Relaxed point defects in Na6Mg3Si4Se12 (P2)

Each is one defect in a periodic cell, named by the atoms that it adds and removes. Nearby atoms may have rearranged, and its site needn't be the most stable one. Unless it was free, the lattice is the bulk crystal's, which may come from another functional.

One interstitial Si atom (Mg9Na18Se36Si13, charge +4), loosely relaxed in r2SCAN+rVV10:
76
Lattice="0 -11.5751 0 -8.8846 0 7.4673 -11.1352 0 -7.4909" pbc="T T T"
Si -11.135 0.001 -6.377
Se -10.042 -1.936 -5.854
Se -9.953 -9.755 -5.715
Se -10.028 -5.692 -5.716
Na -8.981 -7.747 -3.799
Na -9.174 -3.733 -3.817
Na -12.295 -9.601 -3.709
Na -12.282 -5.658 -3.734
Na -9.221 -0.084 -3.698
Se -4.544 -0.294 -2.232
Se -7.541 -2.022 -2.104
Se -7.863 -9.753 -1.944
Se -17.732 -7.562 -1.87
Se -7.866 -5.609 -1.889
Se -4.472 -3.845 -1.851
Se -11.037 -7.685 -1.804
Se -4.294 -7.744 -1.781
Se -14.511 -5.68 -1.792
Se -17.833 -3.803 -1.752
Se -17.793 -11.5 -1.718
Se -14.539 -9.818 -1.665
Se -11.182 -3.816 -1.677
Se -14.508 -2 -1.49
Se -11.201 -0.034 -1.514
Si -6.688 -11.562 -1.359
Si -3.279 -5.777 -1.25
Si -10.024 -5.749 -1.174
Si -16.673 -5.667 -1.142
Si -13.431 -0.086 -0.971
Mg -16.91 -9.427 -0.21
Na -6.681 -7.71 -0.088
Mg -6.636 -3.98 -0.052
Mg -9.925 -2.025 -0.121
Mg -16.815 -1.934 -0.074
Mg -10.005 -9.599 -0.033
Na -13.329 -7.715 0.026
Mg -13.384 -3.995 -0.01
Mg -3.206 -1.911 0.022
Mg -3.105 -9.416 0.138
Si -6.579 -0.073 0.929
Si -9.997 -5.739 1.104
Si -3.348 -5.656 1.066
Si -16.741 -5.79 1.17
Si -13.335 -11.57 1.323
Se -5.508 -1.991 1.448
Se -8.818 -0.046 1.44
Se -5.466 -9.806 1.617
Se -8.839 -3.801 1.598
Se -2.22 -11.482 1.656
Se -15.731 -7.757 1.714
Se -8.982 -7.676 1.735
Se -5.508 -5.668 1.718
Se -2.186 -3.8 1.682
Se -2.287 -7.552 1.793
Se -12.152 -5.607 1.83
Se -15.553 -3.871 1.781
Se -12.153 -9.761 1.89
Se -12.516 -2.03 2.119
Se -15.472 -0.311 2.207
Na -7.715 -9.606 3.644
Na -10.777 -0.096 3.63
Na -14.45 -9.432 3.703
Na -11.043 -7.754 3.736
Na -4.441 -7.758 3.709
Na -14.455 -5.892 3.697
Na -7.725 -5.65 3.663
Na -10.808 -3.723 3.747
Na -4.432 -3.659 3.717
Si -14.418 -1.894 3.717
Na -4.432 -0.156 3.718
Se -10.053 -9.756 5.648
Se -9.992 -5.69 5.64
Se -9.982 -1.934 5.798
Si -8.877 -0.003 6.316
Na -8.877 -7.707 7.445
Mg -8.883 -3.871 7.444

One interstitial Si atom (Mg9Na18Se36Si13, charge -2), loosely relaxed in r2SCAN+rVV10:
76
Lattice="0 -11.5751 0 -8.8846 0 7.4673 -11.1352 0 -7.4909" pbc="T T T"
Si -11.169 -0.007 -6.404
Se -10.067 -1.926 -5.88
Se -10.124 -9.679 -5.728
Se -9.953 -5.594 -5.708
Se -6.7 -1.066 -3.9
Na -9.181 -11.531 -3.781
Na -12.202 -5.677 -3.774
Na -12.302 -9.591 -3.724
Na -8.891 -7.774 -3.734
Na -8.711 -3.463 -3.719
Se -14.505 -5.687 -1.863
Se -11.119 -11.551 -1.759
Se -17.836 -11.512 -1.784
Se -14.54 -9.805 -1.848
Se -7.854 -9.751 -1.836
Se -17.691 -7.696 -1.834
Se -11.025 -7.678 -1.805
Se -4.337 -7.673 -1.828
Se -7.827 -5.705 -1.798
Se -17.805 -3.838 -1.774
Se -14.383 -1.978 -1.773
Se -4.32 -11.484 -1.651
Se -11.146 -3.87 -1.742
Se -4.506 -3.848 -1.734
Si -6.68 -0.164 -1.52
Se -7.957 -2.145 -1.282
Si -16.676 -5.748 -1.199
Si -3.352 -5.732 -1.166
Si -13.32 -0.044 -1.171
Si -10.001 -5.745 -1.147
Mg -9.944 -9.687 -0.055
Mg -13.32 -3.871 -0.068
Mg -3.339 -9.652 0.008
Na -13.365 -7.771 -0.017
Na -6.678 -7.763 -0.048
Mg -3.345 -1.865 -0.045
Mg -16.596 -1.834 -0.038
Mg -16.768 -9.662 0.064
Mg -6.676 -3.903 0.112
Mg -10.056 -1.85 0.133
Si -6.636 -0.028 0.842
Si -13.341 -11.571 1.103
Si -10.006 -5.75 1.144
Si -16.671 -5.743 1.079
Si -3.337 -5.738 1.116
Si -15.549 -11.51 1.552
Se -8.801 -11.509 1.643
Se -15.501 -3.876 1.607
Se -12.214 -1.959 1.602
Se -5.518 -1.921 1.582
Se -2.222 -11.55 1.694
Se -12.029 -9.764 1.697
Se -5.502 -9.778 1.697
Se -15.719 -7.698 1.748
Se -2.196 -3.845 1.692
Se -8.977 -7.679 1.775
Se -2.312 -7.665 1.763
Se -12.198 -5.686 1.762
Se -5.506 -5.703 1.799
Se -8.89 -3.893 1.834
Na -14.401 -9.678 3.648
Na -7.753 -9.639 3.645
Na -11.133 -7.782 3.672
Na -4.436 -7.817 3.705
Na -14.484 -5.69 3.687
Na -11.183 -3.668 3.711
Na -4.452 -3.668 3.684
Na -11.133 -0.127 3.685
Na -4.488 -0.148 3.687
Na -7.791 -5.742 3.75
Se -10.03 -9.728 5.62
Se -10.06 -5.626 5.651
Se -9.986 -1.948 5.774
Si -8.896 -0.002 6.279
Na -8.9 -7.647 7.417
Mg -8.863 -3.828 7.442

One interstitial Si atom (Mg9Na18Se36Si13, charge -4), loosely relaxed in r2SCAN+rVV10:
76
Lattice="0 -11.5751 0 -8.8846 0 7.4673 -11.1352 0 -7.4909" pbc="T T T"
Mg -11.121 -3.91 -7.447
Si -11.17 -0.033 -6.349
Se -10.083 -1.967 -5.808
Se -10.17 -9.725 -5.663
Se -10.139 -5.749 -5.735
Na -8.907 -7.852 -3.771
Na -8.851 -3.81 -3.836
Na -8.804 -0.184 -3.831
Na -12.27 -9.73 -3.667
Na -15.573 -7.76 -3.684
Na -12.246 -5.712 -3.728
Na -15.632 -3.694 -3.703
Se -7.843 -9.813 -1.915
Se -14.489 -9.839 -1.802
Se -11.044 -7.736 -1.786
Se -4.334 -7.702 -1.77
Se -17.717 -7.592 -1.843
Se -7.845 -5.799 -1.798
Se -11.171 -3.94 -1.759
Si -6.433 -0.214 -1.808
Se -17.826 -0.016 -1.782
Se -11.24 -11.574 -1.651
Se -14.519 -5.614 -1.653
Se -4.472 -3.885 -1.747
Se -7.923 -2.166 -1.675
Se -17.807 -3.824 -1.625
Se -14.484 -1.968 -1.558
Se -4.042 -11.303 -1.517
Si -10.029 -5.799 -1.148
Si -3.351 -5.771 -1.13
Si -16.685 -5.702 -0.915
Si -13.405 -0.075 -0.812
Mg -16.753 -9.501 -0.253
Mg -10.011 -9.759 -0.058
Na -6.708 -7.835 -0.054
Mg -6.712 -3.91 -0.068
Mg -9.922 -1.879 -0.141
Mg -3.318 -1.856 -0.094
Na -13.389 -7.79 0.034
Mg -3.302 -9.552 0.156
Mg -13.341 -3.736 0.219
Mg -16.611 -1.791 0.182
Si -6.574 -0.074 0.611
Si -10.004 -5.802 1.144
Si -3.355 -5.752 1.151
Se -15.907 -11.165 1.417
Si -16.671 -5.668 1.386
Se -11.822 -2.012 1.479
Se -5.531 -1.974 1.463
Se -8.731 -0.008 1.462
Se -15.802 -7.815 1.645
Si -13.531 -0.157 1.567
Se -5.516 -9.843 1.67
Se -2.245 -3.848 1.73
Se -2.224 -0.024 1.737
Se -12.171 -9.792 1.795
Se -9.012 -7.754 1.783
Se -12.19 -5.75 1.817
Se -5.528 -5.7 1.794
Se -8.806 -3.971 1.753
Se -2.331 -7.674 1.862
Se -15.204 -2.987 2.205
Na -7.721 -9.745 3.605
Na -14.51 -9.557 3.618
Na -14.596 -5.528 3.568
Si -14.084 -1.297 3.646
Na -11.168 -7.864 3.701
Na -11.218 -3.648 3.685
Na -11.116 -0.163 3.692
Na -4.471 -0.183 3.705
Na -7.769 -5.704 3.792
Se -9.882 -9.721 5.607
Se -10.067 -5.66 5.663
Se -9.944 -1.995 5.801
Si -8.872 -0.037 6.318
Na -8.9 -7.714 7.435

One interstitial Si atom (Mg9Na18Se36Si13, charge +3, atomic moments summing to 0.6 μB), loosely relaxed in r2SCAN+rVV10:
76
Lattice="0 -11.5751 0 -8.8846 0 7.4673 -11.1352 0 -7.4909" pbc="T T T"
Si -11.135 -0.016 -6.374
Se -10.033 -1.947 -5.848
Se -9.96 -9.766 -5.71
Se -10.016 -5.692 -5.716
Na -8.957 -7.751 -3.793
Na -9.073 -3.739 -3.815
Na -12.283 -9.61 -3.713
Na -5.571 -9.426 -3.748
Na -12.259 -5.665 -3.733
Na -9.195 -0.098 -3.678
Se -4.592 -0.258 -2.215
Se -7.866 -9.744 -1.917
Se -17.743 -7.606 -1.898
Se -7.856 -5.631 -1.866
Se -7.697 -1.999 -1.921
Se -11.033 -7.681 -1.805
Se -4.295 -7.748 -1.763
Se -14.52 -5.685 -1.824
Se -4.439 -3.885 -1.793
Se -17.839 -3.826 -1.771
Se -17.792 -11.519 -1.711
Se -14.551 -9.806 -1.697
Se -11.179 -3.82 -1.691
Se -14.496 -1.988 -1.523
Se -11.2 -0.013 -1.541
Si -6.728 -0.009 -1.322
Si -3.276 -5.79 -1.184
Si -16.689 -5.706 -1.181
Si -10.019 -5.745 -1.17
Si -13.423 -0.066 -1.008
Mg -16.898 -9.447 -0.196
Mg -9.837 -1.999 -0.174
Na -6.685 -7.707 -0.057
Mg -16.791 -1.966 -0.07
Mg -9.997 -9.598 -0.032
Na -13.342 -7.708 0.004
Mg -13.379 -3.991 -0.038
Mg -6.64 -3.947 -0.05
Mg -3.233 -1.961 0.003
Mg -3.116 -9.434 0.137
Si -6.582 -0.052 0.962
Si -16.742 -5.804 1.113
Si -10.005 -5.734 1.105
Si -3.331 -5.691 1.109
Si -13.325 -11.529 1.277
Se -5.508 -1.975 1.485
Se -8.815 -0.016 1.494
Se -2.223 -11.512 1.647
Se -5.455 -9.792 1.65
Se -8.853 -3.806 1.625
Se -15.724 -7.754 1.706
Se -8.995 -7.674 1.747
Se -5.501 -5.664 1.745
Se -15.567 -3.897 1.702
Se -2.176 -3.815 1.704
Se -2.274 -7.591 1.828
Se -12.167 -5.611 1.809
Se -12.15 -9.723 1.868
Se -12.442 -1.968 2.02
Se -15.474 -0.22 2.127
Na -7.735 -9.615 3.645
Si -14.364 -1.852 3.602
Na -10.823 -0.081 3.637
Na -4.441 -7.769 3.707
Na -11.053 -7.732 3.742
Na -14.452 -5.823 3.708
Na -7.753 -5.67 3.655
Na -4.435 -3.661 3.716
Na -4.431 -0.157 3.716
Na -10.892 -3.742 3.755
Se -10.049 -9.76 5.654
Se -9.993 -5.693 5.659
Se -9.984 -1.942 5.791
Si -8.878 -0.015 6.318
Mg -8.883 -3.882 7.448
Na -8.875 -7.706 7.45

One interstitial Si atom (Mg9Na18Se36Si13, charge +1, atomic moments summing to 0.4 μB), relaxed in r2SCAN+rVV10:
76
Lattice="0 -11.5751 0 -8.8846 0 7.4673 -11.1352 0 -7.4909" pbc="T T T"
Si -11.146 -0.038 -6.367
Se -10.05 -1.974 -5.85
Se -9.976 -9.784 -5.697
Se -9.992 -5.683 -5.714
Na -8.914 -7.77 -3.78
Na -12.238 -5.716 -3.771
Na -8.92 -3.708 -3.794
Na -12.275 -9.626 -3.727
Na -5.561 -9.522 -3.736
Na -15.557 -0.161 -3.749
Na -9.055 -0.142 -3.695
Se -17.739 -7.671 -1.871
Se -14.524 -5.704 -1.858
Se -7.849 -9.767 -1.843
Se -11.009 -7.696 -1.824
Se -4.317 -7.687 -1.797
Se -7.826 -5.664 -1.847
Se -17.838 -3.856 -1.776
Se -4.441 -3.854 -1.753
Se -11.142 -3.846 -1.761
Se -7.716 -1.957 -1.75
Se -17.815 -11.555 -1.734
Se -4.447 -11.493 -1.704
Se -14.537 -9.801 -1.731
Se -11.178 -11.562 -1.615
Se -14.469 -1.965 -1.581
Si -16.699 -5.753 -1.199
Si -9.998 -5.752 -1.191
Si -3.307 -5.749 -1.154
Si -6.675 -0.005 -1.163
Si -13.385 -0.045 -1.008
Mg -16.813 -9.561 -0.135
Mg -13.362 -3.973 -0.093
Mg -16.759 -1.972 -0.076
Mg -9.888 -1.949 -0.133
Mg -9.994 -9.639 -0.021
Mg -3.297 -9.599 0.022
Na -13.334 -7.722 -0.032
Na -6.658 -7.716 -0.03
Na -0.022 -7.718 0.006
Mg -6.643 -3.902 -0.044
Mg -3.316 -1.914 0.004
Si -16.72 -5.808 1.081
Si -10.007 -5.748 1.087
Si -3.341 -5.74 1.126
Si -6.66 -0.046 1.11
Si -13.304 -11.543 1.294
Se -8.864 -3.838 1.646
Se -12.221 -2.055 1.613
Se -5.555 -1.974 1.607
Se -8.885 -0.009 1.633
Se -2.22 -11.535 1.688
Se -15.701 -7.745 1.715
Se -8.993 -7.681 1.746
Se -15.56 -3.913 1.656
Se -2.195 -3.849 1.711
Se -15.653 -0.058 1.714
Se -5.511 -9.787 1.789
Se -12.137 -9.697 1.838
Se -2.335 -7.682 1.789
Se -12.178 -5.666 1.759
Se -5.515 -5.662 1.765
Si -14.153 -1.478 3.205
Na -7.792 -9.626 3.685
Na -4.456 -7.789 3.716
Na -11.066 -7.731 3.745
Na -14.439 -5.732 3.701
Na -7.78 -5.691 3.675
Na -11.012 -3.725 3.721
Na -4.427 -3.678 3.721
Na -11.031 -0.106 3.713
Se -10.031 -9.76 5.655
Se -10.018 -5.675 5.666
Se -10.004 -1.955 5.802
Si -8.892 -0.031 6.319
Mg -8.901 -3.886 7.452

One interstitial Si atom (Mg9Na18Se36Si13, charge -1, atomic moments summing to 0.4 μB), loosely relaxed in r2SCAN+rVV10:
76
Lattice="0 -11.5751 0 -8.8846 0 7.4673 -11.1352 0 -7.4909" pbc="T T T"
Si -11.151 -0.023 -6.417
Se -10.041 -1.949 -5.917
Se -10.04 -9.727 -5.761
Se -9.95 -5.635 -5.707
Se -6.648 -0.963 -4.07
Na -12.25 -9.573 -3.766
Na -8.874 -7.772 -3.756
Na -12.194 -5.678 -3.762
Na -8.708 -3.472 -3.755
Na -9.153 -0.009 -3.759
Se -14.509 -9.785 -1.876
Se -17.708 -7.702 -1.866
Se -14.506 -5.681 -1.862
Se -11.087 -11.536 -1.782
Se -7.842 -9.759 -1.778
Se -10.996 -7.674 -1.818
Se -4.345 -7.682 -1.808
Se -7.818 -5.664 -1.803
Se -17.828 -3.873 -1.793
Se -11.124 -3.839 -1.751
Se -4.509 -3.845 -1.717
Se -14.409 -1.955 -1.731
Se -4.396 -11.52 -1.587
Se -7.876 -2.058 -1.354
Si -16.678 -5.77 -1.206
Si -9.993 -5.729 -1.16
Si -3.358 -5.736 -1.158
Si -6.682 -0.087 -1.25
Si -13.284 -0.023 -1.219
Mg -16.737 -1.91 -0.161
Mg -16.797 -9.679 -0.117
Mg -13.321 -3.864 -0.062
Mg -9.955 -9.663 -0.025
Mg -3.349 -9.655 0.047
Na -13.347 -7.744 -0.045
Na -6.668 -7.721 -0.019
Mg -3.349 -1.896 0.012
Mg -6.671 -3.892 0.099
Mg -10.023 -1.872 0.1
Si -13.267 -11.549 1.041
Si -16.675 -5.789 1.07
Si -10.013 -5.736 1.128
Si -3.336 -5.745 1.124
Si -6.658 -0.018 1.052
Si -15.518 -11.518 1.415
Se -15.528 -3.897 1.594
Se -12.201 -1.941 1.581
Se -2.198 -11.559 1.712
Se -8.851 -11.516 1.714
Se -12.066 -9.735 1.719
Se -15.697 -7.747 1.721
Se -2.191 -3.853 1.701
Se -5.539 -1.936 1.663
Se -5.511 -9.755 1.787
Se -8.992 -7.668 1.772
Se -2.314 -7.677 1.769
Se -12.201 -5.664 1.752
Se -5.502 -5.682 1.812
Se -8.888 -3.872 1.796
Na -14.401 -9.707 3.731
Na -7.807 -9.596 3.677
Na -11.129 -7.751 3.695
Na -4.428 -7.784 3.714
Na -14.476 -5.703 3.683
Na -7.798 -5.735 3.72
Na -11.184 -3.662 3.707
Na -4.423 -3.672 3.715
Na -11.183 -0.148 3.715
Na -4.446 -0.137 3.703
Se -6.747 -11.557 5.637
Se -10.084 -9.751 5.631
Se -10.069 -5.645 5.647
Se -10.027 -1.968 5.789
Si -8.934 -0.024 6.266
Na -8.905 -7.673 7.423
Mg -8.888 -3.869 7.443

One interstitial Si atom (Mg9Na18Se36Si13, charge -3, atomic moments summing to 0.4 μB), loosely relaxed in r2SCAN+rVV10:
76
Lattice="0 -11.5751 0 -8.8846 0 7.4673 -11.1352 0 -7.4909" pbc="T T T"
Mg -11.106 -3.91 -7.444
Si -11.174 -0.037 -6.345
Se -10.086 -1.967 -5.798
Se -10.162 -9.724 -5.672
Se -10.08 -5.721 -5.723
Na -8.917 -7.828 -3.786
Na -8.894 -3.802 -3.801
Na -8.877 -0.162 -3.818
Na -12.29 -9.702 -3.682
Na -15.554 -7.765 -3.704
Na -12.239 -5.718 -3.738
Na -15.618 -3.693 -3.704
Se -7.823 -9.816 -1.934
Se -17.71 -7.606 -1.854
Se -17.835 -11.571 -1.77
Se -14.505 -9.847 -1.779
Se -11.03 -7.739 -1.781
Se -4.338 -7.695 -1.799
Se -7.84 -5.781 -1.793
Se -11.223 -11.569 -1.654
Se -14.505 -5.623 -1.681
Se -11.154 -3.924 -1.748
Se -4.468 -3.875 -1.748
Se -7.88 -2.137 -1.658
Si -6.481 -0.192 -1.737
Se -4.116 -11.423 -1.577
Se -17.794 -3.822 -1.627
Se -14.475 -1.978 -1.536
Si -3.342 -5.764 -1.151
Si -10.021 -5.796 -1.143
Si -16.671 -5.715 -0.949
Si -13.395 -0.072 -0.845
Mg -16.8 -9.511 -0.204
Na -6.695 -7.821 -0.052
Mg -9.918 -1.886 -0.107
Mg -10.008 -9.74 -0.045
Na -13.385 -7.787 0.026
Mg -6.689 -3.919 -0.038
Mg -3.313 -1.903 -0.037
Mg -3.286 -9.606 0.086
Mg -13.333 -3.767 0.201
Mg -16.639 -1.822 0.157
Si -6.582 -0.059 0.674
Si -10.002 -5.798 1.145
Si -3.352 -5.748 1.135
Si -16.623 -5.668 1.345
Se -15.883 -11.219 1.442
Se -8.743 -11.567 1.492
Se -11.845 -2.014 1.518
Se -5.544 -1.972 1.496
Si -13.433 -0.145 1.52
Se -15.791 -7.824 1.649
Se -5.49 -9.831 1.663
Se -8.807 -3.956 1.747
Se -2.229 -3.852 1.732
Se -2.233 -0.023 1.731
Se -12.144 -9.784 1.813
Se -9.001 -7.745 1.78
Se -2.329 -7.674 1.816
Se -12.189 -5.745 1.815
Se -5.521 -5.699 1.788
Se -15.273 -3.072 2.235
Si -14.419 -1.129 3.472
Na -7.72 -9.712 3.616
Na -14.489 -9.51 3.608
Na -14.577 -5.597 3.602
Na -11.128 -7.838 3.717
Na -11.148 -3.693 3.689
Na -11.07 -0.164 3.682
Na -4.472 -0.184 3.715
Na -7.753 -5.692 3.784
Se -9.94 -9.742 5.639
Se -10.054 -5.666 5.662
Se -9.95 -2.003 5.813
Si -8.882 -0.048 6.329
Na -8.886 -7.696 7.446

One interstitial Si atom (Mg9Na18Se36Si13, charge -5, atomic moments summing to 0.4 μB), loosely relaxed in r2SCAN+rVV10:
76
Lattice="0 -11.5751 0 -8.8846 0 7.4673 -11.1352 0 -7.4909" pbc="T T T"
Mg -11.128 -3.9 -7.451
Si -11.169 -0.02 -6.358
Se -10.085 -1.958 -5.82
Se -10.179 -9.708 -5.665
Se -10.13 -5.737 -5.73
Na -8.879 -3.821 -3.841
Na -8.769 -0.208 -3.837
Na -12.286 -9.715 -3.688
Na -8.875 -7.9 -3.736
Na -15.579 -7.747 -3.7
Na -12.255 -5.736 -3.736
Na -15.627 -3.693 -3.703
Se -7.81 -9.884 -1.897
Se -14.504 -9.824 -1.857
Se -11.038 -7.763 -1.784
Se -4.334 -7.685 -1.763
Se -17.727 -7.577 -1.832
Se -7.852 -5.829 -1.794
Se -11.217 -3.984 -1.766
Se -4.471 -3.807 -1.779
Si -6.384 -0.339 -1.788
Se -17.82 -0.023 -1.792
Se -11.25 -11.568 -1.692
Se -8.039 -2.202 -1.686
Se -14.522 -5.611 -1.645
Se -17.805 -3.817 -1.617
Se -14.486 -1.968 -1.557
Se -4.017 -11.21 -1.509
Si -10.041 -5.815 -1.148
Si -3.367 -5.735 -1.147
Si -16.685 -5.695 -0.902
Si -13.413 -0.054 -0.808
Mg -16.736 -9.495 -0.284
Mg -9.998 -9.799 -0.063
Na -6.703 -7.876 -0.054
Mg -6.726 -3.874 -0.108
Mg -9.96 -1.845 -0.15
Mg -3.354 -1.8 -0.139
Na -13.387 -7.813 0.028
Mg -3.319 -9.516 0.196
Mg -13.34 -3.726 0.237
Mg -16.594 -1.779 0.19
Si -6.549 -0.072 0.616
Si -9.998 -5.817 1.146
Si -3.356 -5.73 1.132
Se -15.926 -11.148 1.395
Si -16.656 -5.662 1.401
Se -11.788 -2.052 1.489
Se -5.519 -1.985 1.477
Se -8.721 -0.02 1.49
Se -15.798 -7.816 1.645
Si -13.551 -0.198 1.572
Se -5.5 -9.835 1.742
Se -2.24 -3.834 1.724
Se -2.221 -0.018 1.734
Se -12.175 -9.811 1.783
Se -9.011 -7.773 1.781
Se -12.187 -5.765 1.821
Se -5.528 -5.69 1.779
Se -8.783 -4.004 1.76
Se -2.318 -7.649 1.85
Se -15.205 -2.957 2.245
Na -7.713 -9.747 3.604
Na -14.512 -9.613 3.632
Na -14.59 -5.51 3.592
Na -11.187 -7.881 3.688
Na -11.185 -3.663 3.687
Si -14.109 -1.263 3.712
Na -11.139 -0.163 3.688
Na -4.46 -0.19 3.707
Na -7.768 -5.712 3.797
Se -9.84 -9.692 5.592
Se -10.066 -5.647 5.664
Se -9.944 -1.977 5.797
Si -8.865 -0.02 6.307
Na -8.902 -7.684 7.438

One interstitial Se atom (Mg9Na18Se37Si12, charge +2), relaxed in r2SCAN+rVV10:
76
Lattice="0 -11.5751 0 -8.8846 0 7.4673 -11.1352 0 -7.4909" pbc="T T T"
Si -11.113 -11.572 -6.297
Se -10.008 -1.934 -5.818
Se -9.962 -5.661 -5.687
Se -9.965 -9.737 -5.634
Na -12.276 -9.586 -3.802
Na -12.265 -5.683 -3.831
Na -8.886 -3.673 -3.768
Na -8.859 -0.128 -3.75
Na -5.596 -9.595 -3.723
Na -8.921 -7.774 -3.746
Na -15.533 -7.74 -3.747
Na -5.617 -5.741 -3.736
Na -15.512 -3.717 -3.738
Na -15.529 -0.156 -3.733
Se -11.105 -7.614 -1.881
Se -11.153 -11.519 -1.76
Se -14.505 -9.748 -1.844
Se -17.66 -7.689 -1.794
Se -4.328 -7.681 -1.808
Se -14.493 -5.665 -1.818
Se -7.852 -5.695 -1.822
Se -11.196 -3.863 -1.798
Se -17.777 -11.508 -1.696
Se -7.908 -9.78 -1.672
Se -17.798 -3.86 -1.738
Se -4.469 -3.824 -1.75
Se -14.471 -1.947 -1.677
Se -4.544 -11.522 -1.592
Se -7.803 -1.967 -1.617
Si -10.027 -5.724 -1.2
Si -3.304 -5.735 -1.197
Si -13.374 -0.013 -1.185
Si -16.659 -5.749 -1.147
Si -6.761 -0.044 -1.029
Mg -10.258 -9.477 -0.228
Mg -10.164 -1.946 -0.244
Mg -13.409 -3.869 -0.051
Mg -6.528 -3.927 -0.122
Mg -16.669 -9.629 0.006
Mg -3.315 -9.622 0.019
Na -13.418 -7.72 -0.024
Na -6.644 -7.723 -0.006
Mg -19.942 -3.897 0.013
Mg -16.675 -1.889 0.005
Mg -3.365 -1.904 0.047
Si -10.113 -5.892 1.09
Si -16.672 -5.739 1.132
Si -3.305 -5.737 1.084
Si -13.341 -0.018 1.083
Si -6.567 -0.122 1.255
Se -8.796 -3.957 1.356
Se -12.221 -1.956 1.553
Se -15.528 -11.528 1.699
Se -2.214 -11.543 1.69
Se -9.031 -7.772 1.73
Se -2.326 -7.684 1.742
Se -5.48 -5.667 1.738
Se -15.529 -3.841 1.715
Se -2.17 -3.834 1.66
Se -5.506 -2.051 1.686
Se -12.119 -9.791 1.757
Se -15.683 -7.69 1.79
Se -12.226 -5.682 1.773
Se -5.569 -9.789 1.894
Se -8.812 -0.35 2.02
Se -8.898 -2.358 3.337
Na -11.114 -7.772 3.735
Na -7.694 -5.791 3.708
Na -11.44 -3.683 3.687
Na -7.753 -9.556 3.841
Na -11.336 -0.139 3.841
Se -10.036 -5.56 5.553
Se -10.065 -9.749 5.658
Se -9.92 -1.875 5.923
Si -8.825 -11.492 6.397
Na -8.869 -7.672 7.445

One interstitial Se atom (Mg9Na18Se37Si12, charge +4), relaxed in r2SCAN+rVV10:
76
Lattice="0 -11.5751 0 -8.8846 0 7.4673 -11.1352 0 -7.4909" pbc="T T T"
Na -11.053 -7.6 -7.419
Si -11.086 -11.535 -6.514
Se -10.008 -1.893 -5.973
Se -9.941 -9.732 -5.78
Se -9.887 -5.647 -5.627
Na -12.196 -9.58 -3.78
Na -8.876 -7.721 -3.769
Na -12.219 -5.671 -3.775
Na -8.981 -3.619 -3.787
Na -15.319 -0.135 -3.775
Na -5.597 -9.482 -3.667
Na -15.487 -7.71 -3.717
Na -15.481 -3.625 -3.711
Na -5.551 -1.985 -3.686
Na -9.023 -0.057 -3.732
Se -14.499 -5.635 -1.864
Se -7.794 -5.591 -1.855
Se -17.633 -11.478 -1.835
Se -7.813 -9.685 -1.76
Se -4.237 -7.683 -1.79
Se -17.656 -7.644 -1.794
Se -11.001 -7.633 -1.831
Se -11.148 -3.808 -1.75
Se -14.412 -9.734 -1.747
Se -17.792 -3.792 -1.723
Se -4.399 -3.828 -1.712
Se -7.738 -1.923 -1.669
Se -11.052 -11.491 -1.566
Se -4.529 -11.511 -1.64
Se -14.338 -1.912 -1.555
Si -16.655 -5.696 -1.153
Si -9.962 -5.698 -1.198
Si -6.751 -11.54 -1.09
Si -3.245 -5.734 -1.135
Si -13.263 -11.546 -1.048
Mg -16.644 -9.557 -0.052
Mg -9.948 -9.441 -0.115
Na -13.336 -7.598 -0.084
Mg -13.342 -3.983 -0.104
Mg -10.002 -2.015 -0.089
Mg -16.633 -1.882 -0.064
Na -6.612 -7.608 -0.003
Mg -19.889 -3.99 0.048
Mg -6.636 -3.911 0.002
Mg -3.281 -1.921 -0.027
Mg -3.405 -9.515 0.059
Si -16.618 -5.73 1.133
Si -9.974 -5.7 1.076
Si -3.281 -5.693 1.139
Si -13.331 -0.003 1.232
Si -6.52 -0.039 1.273
Se -2.169 -11.477 1.48
Se -8.822 -11.541 1.574
Se -8.981 -7.652 1.728
Se -12.155 -5.613 1.737
Se -15.475 -3.807 1.674
Se -8.838 -3.8 1.668
Se -2.11 -3.786 1.656
Se -5.494 -1.977 1.668
Se -15.514 -11.511 1.81
Se -5.435 -9.74 1.842
Se -15.611 -7.682 1.76
Se -2.284 -7.654 1.762
Se -5.442 -5.607 1.806
Se -12.136 -1.858 1.858
Se -12.026 -9.849 2.083
Se -10.766 -0.01 3.556
Na -7.583 -9.374 3.654
Na -11.055 -7.518 3.696
Na -14.417 -5.742 3.715
Na -7.689 -5.614 3.709
Na -10.992 -3.806 3.706
Se -9.966 -9.879 5.22
Se -9.907 -1.817 5.465
Se -9.954 -5.639 5.689
Si -8.681 -0.019 6.166
